Relaxed structures from a DFT study of Mn at the Σ7 (0001) twist grain boundary in hcp Ru

They can include metastable forms and reference structures, such as a clean host or a free molecule. Learned potentials proposed many of the starting structures, and made any amorphous part.

A slab (MnRu251, net moment 3.4 μB), relaxed in r2SCAN with the first 42 atoms held:
252
Lattice="12.3917 0 0 -6.1959 10.7316 0 0 0 36.44" pbc="T T F"
Ru -0.404 1.616 17.037
Ru 4.999 2.562 17.022
Ru 7.678 3.186 17.038
Ru 5.791 5.193 17.037
Ru -1.197 6.139 17.022
Ru 1.482 6.764 17.038
Ru -0.404 8.771 17.037
Ru 4.999 9.717 17.022
Ru -4.714 10.341 17.038
Ru 4.094 0.047 17.108
Ru 6.776 0.592 17.065
Ru 9.41 1.075 17.054
Ru 2.312 2.092 17.068
Ru 10.29 3.625 17.108
Ru 0.58 4.17 17.065
Ru 3.214 4.652 17.054
Ru 8.508 5.67 17.068
Ru 4.094 7.202 17.108
Ru 6.776 7.747 17.065
Ru -2.982 8.229 17.054
Ru 2.312 9.247 17.068
Ru 2.089 3.521 19.33
Ru 8.285 7.098 19.33
Ru 2.089 10.676 19.33
Ru 5.636 0.456 19.384
Ru 2.968 0.955 19.371
Ru 0.403 1.478 19.4
Ru 10.098 1.994 19.373
Ru 7.394 2.418 19.402
Ru 4.719 3.048 19.416
Ru -0.56 4.034 19.384
Ru 9.164 4.532 19.371
Ru 6.599 5.055 19.4
Ru 3.901 5.571 19.373
Ru 1.198 5.995 19.402
Ru -1.477 6.625 19.416
Ru 5.636 7.611 19.384
Ru 2.968 8.11 19.371
Ru 0.403 8.633 19.4
Ru -2.294 9.148 19.373
Ru -4.998 9.573 19.402
Ru 4.719 10.202 19.416
Ru 8.225 0.061 6.5
Ru 10.879 0.571 6.503
Ru 1.144 1.085 6.503
Ru 3.799 1.596 6.502
Ru 6.457 2.104 6.503
Ru 9.109 2.615 6.501
Ru -0.624 3.126 6.502
Ru 2.029 3.638 6.5
Ru 4.683 4.148 6.503
Ru 7.34 4.662 6.503
Ru -2.397 5.173 6.502
Ru 0.261 5.681 6.503
Ru 2.913 6.192 6.501
Ru 5.572 6.704 6.502
Ru 8.225 7.215 6.5
Ru -1.513 7.725 6.503
Ru 1.144 8.239 6.503
Ru 3.799 8.75 6.502
Ru 6.457 9.258 6.503
Ru -3.283 9.769 6.501
Ru -0.624 10.281 6.502
Ru 4.096 0.061 8.548
Ru 6.75 0.573 8.546
Ru 9.407 1.085 8.546
Ru -0.33 1.595 8.545
Ru 2.326 2.105 8.547
Ru 4.98 2.617 8.544
Ru 7.636 3.128 8.544
Ru -2.1 3.639 8.548
Ru 0.554 4.15 8.546
Ru 3.211 4.662 8.546
Ru 5.866 5.172 8.545
Ru 8.522 5.683 8.547
Ru -1.216 6.194 8.544
Ru 1.441 6.705 8.545
Ru 4.096 7.216 8.548
Ru 6.75 7.727 8.546
Ru -2.985 8.239 8.546
Ru -0.33 8.749 8.544
Ru 2.326 9.26 8.547
Ru 4.98 9.771 8.544
Ru -4.755 10.282 8.545
Ru 8.225 0.062 10.672
Ru 10.88 0.574 10.686
Ru 1.145 1.083 10.684
Ru 3.799 1.594 10.679
Ru 6.455 2.105 10.685
Ru 9.112 2.616 10.68
Ru -0.627 3.129 10.678
Ru 2.029 3.639 10.672
Ru 4.684 4.151 10.686
Ru 7.341 4.661 10.684
Ru -2.397 5.171 10.679
Ru 0.259 5.682 10.685
Ru 2.916 6.194 10.68
Ru 5.569 6.706 10.678
Ru -4.166 7.216 10.672
Ru -1.511 7.728 10.686
Ru 1.145 8.238 10.684
Ru 3.799 8.748 10.679
Ru 6.455 9.259 10.685
Ru -3.28 9.771 10.68
Ru -0.627 10.283 10.678
Ru 4.097 0.061 12.845
Ru 6.752 0.573 12.834
Ru 9.404 1.085 12.836
Ru -0.337 1.596 12.832
Ru 2.327 2.106 12.836
Ru 4.985 2.613 12.83
Ru 7.638 3.137 12.832
Ru -2.099 3.638 12.845
Ru 0.557 4.151 12.834
Ru 3.208 4.662 12.837
Ru 5.859 5.173 12.832
Ru 8.523 5.683 12.836
Ru -1.211 6.19 12.83
Ru 1.442 6.714 12.832
Ru 4.097 7.215 12.846
Ru 6.752 7.728 12.834
Ru -2.988 8.239 12.837
Ru -0.337 8.751 12.832
Ru 2.327 9.26 12.836
Ru 4.984 9.767 12.83
Ru -4.754 10.291 12.832
Ru 8.224 0.058 14.925
Ru 2.028 3.635 14.925
Ru 8.224 7.212 14.925
Ru 10.87 0.561 14.966
Ru 1.134 1.103 14.961
Ru 3.792 1.587 14.961
Ru 6.476 2.105 14.961
Ru 9.116 2.617 14.969
Ru -0.623 3.14 14.961
Ru 4.674 4.138 14.966
Ru 7.33 4.68 14.961
Ru -2.404 5.164 14.961
Ru 0.28 5.682 14.961
Ru 2.92 6.194 14.969
Ru 5.573 6.718 14.961
Ru -1.521 7.715 14.966
Ru 1.134 8.257 14.961
Ru 3.792 8.741 14.961
Ru 6.476 9.26 14.961
Ru -3.276 9.771 14.969
Ru -0.622 10.295 14.961
Ru 1.524 0.431 21.475
Ru 11.258 0.979 21.475
Ru 8.607 1.468 21.479
Ru 5.921 1.978 21.472
Ru 3.272 2.49 21.477
Ru 0.629 3.008 21.482
Ru 10.36 3.515 21.512
Ru 7.72 4.008 21.477
Ru 5.062 4.556 21.476
Ru 2.409 5.046 21.475
Ru -0.274 5.557 21.471
Ru -2.924 6.068 21.476
Ru 6.825 6.586 21.469
Ru 4.162 7.093 21.513
Ru 1.522 7.583 21.48
Ru -1.133 8.133 21.477
Ru -3.787 8.623 21.477
Ru 5.921 9.133 21.471
Ru 3.271 9.646 21.478
Ru 0.629 10.164 21.469
Ru -2.034 10.672 21.516
Ru 5.643 0.446 23.603
Ru 2.988 0.962 23.615
Ru 0.342 1.469 23.606
Ru 10.071 1.984 23.615
Ru 7.411 2.487 23.606
Ru 4.757 3.009 23.607
Ru 2.102 3.518 23.592
Ru -0.552 4.024 23.602
Ru 9.184 4.538 23.601
Ru 6.537 5.046 23.605
Ru 3.873 5.561 23.603
Ru 1.215 6.063 23.619
Ru -1.439 6.589 23.607
Ru -4.093 7.094 23.591
Ru 5.643 7.601 23.601
Ru 2.989 8.116 23.602
Ru 0.341 8.623 23.608
Ru -2.322 9.138 23.604
Ru -4.98 9.641 23.605
Ru 4.755 10.164 23.607
Ru 2.103 10.671 23.594
Ru -0.259 5.559 25.75
Ru 1.512 0.451 25.751
Ru 11.248 0.96 25.751
Ru 8.598 1.471 25.766
Ru 5.939 1.981 25.752
Ru 3.282 2.495 25.757
Ru 0.628 3.006 25.773
Ru -2.028 3.517 25.762
Ru 7.71 4.027 25.753
Ru 5.051 4.538 25.754
Ru 2.399 5.047 25.757
Ru -2.914 6.07 25.76
Ru 6.824 6.583 25.756
Ru 4.166 7.093 25.764
Ru 1.511 7.603 25.762
Ru -1.143 8.117 25.754
Ru -3.798 8.627 25.758
Ru 5.939 9.137 25.753
Ru 3.28 9.648 25.76
Ru 0.627 10.161 25.76
Ru -2.03 10.674 25.773
Ru 5.645 0.449 27.894
Ru 2.982 0.967 27.898
Ru 0.337 1.488 27.877
Ru 10.077 1.985 27.898
Ru 7.414 2.493 27.891
Ru 4.766 3.006 27.892
Ru 2.089 3.512 27.875
Ru -0.538 4.017 27.877
Ru 9.181 4.541 27.889
Ru 6.534 5.049 27.886
Ru 3.877 5.562 27.889
Ru 1.216 6.064 27.901
Ru -1.441 6.588 27.893
Ru -4.095 7.098 27.883
Ru 5.643 7.6 27.886
Ru 2.987 8.118 27.889
Ru 0.334 8.628 27.896
Ru -2.321 9.137 27.89
Ru -4.977 9.645 27.89
Ru 4.757 10.153 27.892
Ru 2.102 10.672 27.891
Ru 1.525 0.403 29.936
Ru 11.219 0.923 29.937
Ru 8.612 1.477 29.944
Ru 5.919 1.975 29.937
Ru 3.336 2.49 29.939
Ru 10.316 3.53 29.938
Ru 7.728 4.028 29.935
Ru 5.048 4.548 29.928
Ru 2.435 5.084 29.939
Ru -0.279 5.608 29.938
Ru -2.914 6.063 29.929
Ru 6.822 6.582 29.936
Ru 4.159 7.078 29.938
Ru 1.506 7.589 29.943
Ru -1.127 8.107 29.938
Ru -3.806 8.645 29.937
Ru 5.947 9.139 29.927
Ru 3.288 9.67 29.939
Ru 0.627 10.161 29.938
Ru -2.038 10.685 29.945
Mn 0.627 3.006 30.152

A slab (MnRu251, net moment 1.6 μB), relaxed in r2SCAN with the first 42 atoms held:
252
Lattice="12.3917 0 0 -6.1959 10.7316 0 0 0 36.44" pbc="T T F"
Ru -0.404 1.616 17.037
Ru 4.999 2.562 17.022
Ru 7.678 3.186 17.038
Ru 5.791 5.193 17.037
Ru -1.197 6.139 17.022
Ru 1.482 6.764 17.038
Ru -0.404 8.771 17.037
Ru 4.999 9.717 17.022
Ru -4.714 10.341 17.038
Ru 4.094 0.047 17.108
Ru 6.776 0.592 17.065
Ru 9.41 1.075 17.054
Ru 2.312 2.092 17.068
Ru 10.29 3.625 17.108
Ru 0.58 4.17 17.065
Ru 3.214 4.652 17.054
Ru 8.508 5.67 17.068
Ru 4.094 7.202 17.108
Ru 6.776 7.747 17.065
Ru -2.982 8.229 17.054
Ru 2.312 9.247 17.068
Ru 2.089 3.521 19.33
Ru 8.285 7.098 19.33
Ru 2.089 10.676 19.33
Ru 5.636 0.456 19.384
Ru 2.968 0.955 19.371
Ru 0.403 1.478 19.4
Ru 10.098 1.994 19.373
Ru 7.394 2.418 19.402
Ru 4.719 3.048 19.416
Ru -0.56 4.034 19.384
Ru 9.164 4.532 19.371
Ru 6.599 5.055 19.4
Ru 3.901 5.571 19.373
Ru 1.198 5.995 19.402
Ru -1.477 6.625 19.416
Ru 5.636 7.611 19.384
Ru 2.968 8.11 19.371
Ru 0.403 8.633 19.4
Ru -2.294 9.148 19.373
Ru -4.998 9.573 19.402
Ru 4.719 10.202 19.416
Ru 8.225 0.061 6.5
Ru 10.88 0.571 6.503
Ru 1.145 1.085 6.503
Ru 3.8 1.596 6.502
Ru 6.457 2.104 6.503
Ru 9.109 2.615 6.502
Ru -0.624 3.126 6.502
Ru 2.029 3.638 6.5
Ru 4.684 4.148 6.503
Ru 7.34 4.662 6.503
Ru -2.396 5.173 6.502
Ru 0.261 5.681 6.503
Ru 2.913 6.192 6.502
Ru 5.572 6.704 6.502
Ru -4.167 7.215 6.5
Ru -1.512 7.725 6.503
Ru 1.145 8.239 6.503
Ru 3.8 8.75 6.502
Ru 6.457 9.259 6.503
Ru -3.282 9.769 6.502
Ru -0.624 10.281 6.502
Ru 4.096 0.062 8.549
Ru 6.75 0.573 8.547
Ru 9.407 1.085 8.546
Ru -0.33 1.595 8.545
Ru 2.326 2.106 8.547
Ru 4.981 2.617 8.544
Ru 7.637 3.128 8.545
Ru -2.1 3.639 8.549
Ru 0.555 4.15 8.547
Ru 3.211 4.662 8.546
Ru 5.866 5.172 8.545
Ru 8.522 5.683 8.547
Ru -1.215 6.194 8.544
Ru 1.441 6.705 8.545
Ru 4.096 7.216 8.549
Ru 6.75 7.728 8.547
Ru -2.985 8.239 8.546
Ru -0.33 8.749 8.545
Ru 2.326 9.26 8.547
Ru 4.981 9.772 8.544
Ru -4.755 10.283 8.545
Ru 8.226 0.062 10.673
Ru 10.881 0.574 10.686
Ru 1.146 1.083 10.684
Ru 3.799 1.594 10.679
Ru 6.455 2.105 10.685
Ru 9.112 2.616 10.68
Ru -0.626 3.129 10.679
Ru 2.03 3.639 10.673
Ru 4.685 4.151 10.686
Ru 7.341 4.661 10.684
Ru -2.397 5.171 10.679
Ru 0.259 5.682 10.685
Ru 2.916 6.194 10.68
Ru 5.57 6.706 10.679
Ru -4.166 7.216 10.673
Ru -1.511 7.728 10.686
Ru 1.146 8.238 10.684
Ru 3.799 8.748 10.679
Ru 6.455 9.259 10.685
Ru -3.28 9.771 10.68
Ru -0.626 10.283 10.679
Ru 4.097 0.061 12.846
Ru 6.753 0.574 12.834
Ru 9.404 1.085 12.837
Ru -0.337 1.596 12.832
Ru 2.327 2.106 12.836
Ru 4.985 2.613 12.83
Ru 7.638 3.137 12.832
Ru -2.099 3.638 12.846
Ru 0.557 4.151 12.834
Ru 3.208 4.662 12.837
Ru 5.859 5.173 12.832
Ru 8.523 5.683 12.836
Ru -1.211 6.19 12.83
Ru 1.442 6.714 12.832
Ru 4.097 7.215 12.846
Ru 6.753 7.728 12.835
Ru -2.988 8.239 12.837
Ru -0.337 8.751 12.832
Ru 2.327 9.26 12.836
Ru 4.985 9.767 12.83
Ru -4.753 10.291 12.832
Ru 8.224 0.058 14.925
Ru 2.029 3.635 14.925
Ru 8.224 7.212 14.926
Ru 10.87 0.561 14.966
Ru 1.135 1.103 14.961
Ru 3.792 1.587 14.961
Ru 6.476 2.105 14.961
Ru 9.116 2.617 14.968
Ru -0.622 3.14 14.962
Ru 4.674 4.138 14.966
Ru 7.33 4.68 14.961
Ru -2.403 5.164 14.961
Ru 0.28 5.682 14.961
Ru 2.92 6.194 14.969
Ru 5.574 6.718 14.962
Ru -1.521 7.715 14.966
Ru 1.135 8.257 14.961
Ru 3.793 8.741 14.961
Ru 6.476 9.26 14.961
Ru -3.275 9.771 14.969
Ru -0.622 10.295 14.961
Ru 1.522 0.431 21.483
Ru 11.258 0.978 21.475
Ru 8.605 1.468 21.477
Ru 5.921 1.979 21.471
Ru 3.271 2.493 21.479
Ru 0.63 3.009 21.471
Ru 10.358 3.517 21.512
Ru 7.719 4.008 21.477
Ru 5.062 4.555 21.482
Ru 2.409 5.044 21.478
Ru -0.275 5.557 21.477
Ru -2.924 6.069 21.478
Ru 6.825 6.586 21.47
Ru 4.163 7.094 21.512
Ru 1.523 7.586 21.476
Ru -1.134 8.133 21.477
Ru -3.787 8.623 21.477
Ru 5.921 9.133 21.472
Ru 3.271 9.646 21.478
Ru 0.629 10.163 21.47
Ru -2.033 10.67 21.512
Ru 5.643 0.446 23.601
Ru 2.989 0.961 23.6
Ru 0.339 1.468 23.604
Ru 10.069 1.983 23.603
Ru 7.411 2.487 23.606
Ru 4.756 3.009 23.606
Ru 2.102 3.517 23.606
Ru -0.554 4.023 23.599
Ru 9.184 4.538 23.602
Ru 6.537 5.045 23.608
Ru 3.874 5.561 23.601
Ru 1.215 6.065 23.604
Ru -1.44 6.588 23.61
Ru -4.094 7.094 23.593
Ru 5.642 7.601 23.601
Ru 2.988 8.117 23.601
Ru 0.34 8.623 23.606
Ru -2.322 9.138 23.603
Ru -4.981 9.64 23.608
Ru 4.756 10.164 23.607
Ru 2.102 10.671 23.593
Ru 3.277 2.497 25.748
Ru 0.632 3.007 25.747
Ru 2.396 5.043 25.749
Ru 1.512 0.453 25.756
Ru 11.246 0.963 25.754
Ru 8.593 1.473 25.762
Ru 5.937 1.981 25.752
Ru -2.028 3.514 25.766
Ru 7.709 4.028 25.756
Ru 5.05 4.537 25.754
Ru -0.256 5.559 25.753
Ru -2.915 6.071 25.76
Ru 6.823 6.583 25.758
Ru 4.165 7.094 25.766
Ru 1.514 7.605 25.755
Ru -1.145 8.117 25.755
Ru -3.798 8.625 25.76
Ru 5.937 9.135 25.754
Ru 3.282 9.648 25.761
Ru 0.626 10.16 25.76
Ru -2.027 10.672 25.766
Ru 5.645 0.449 27.893
Ru 2.983 0.961 27.889
Ru 0.336 1.47 27.891
Ru 10.068 1.982 27.892
Ru 7.407 2.494 27.894
Ru 4.758 3.008 27.892
Mn 2.103 3.517 27.902
Ru -0.55 4.031 27.89
Ru 9.192 4.536 27.89
Ru 6.531 5.049 27.891
Ru 3.876 5.556 27.889
Ru 1.215 6.07 27.891
Ru -1.438 6.584 27.891
Ru -4.093 7.093 27.886
Ru 5.638 7.598 27.891
Ru 2.988 8.116 27.892
Ru 0.336 8.621 27.894
Ru -2.325 9.145 27.891
Ru -4.979 9.647 27.891
Ru 4.762 10.165 27.895
Ru 2.103 10.671 27.89
Ru 1.512 0.442 29.927
Ru 11.251 0.968 29.937
Ru 8.586 1.475 29.938
Ru 5.932 1.983 29.937
Ru 3.274 2.502 29.93
Ru 0.636 3.009 29.931
Ru -2.023 3.514 29.939
Ru 7.716 4.031 29.936
Ru 5.061 4.543 29.927
Ru 2.396 5.041 29.931
Ru -0.266 5.567 29.926
Ru -2.913 6.075 29.937
Ru 6.825 6.582 29.937
Ru 4.163 7.091 29.939
Ru 1.517 7.601 29.938
Ru -1.149 8.121 29.935
Ru -3.8 8.626 29.937
Ru 5.937 9.13 29.935
Ru 3.287 9.655 29.938
Ru 0.63 10.154 29.938
Ru -2.03 10.677 29.939
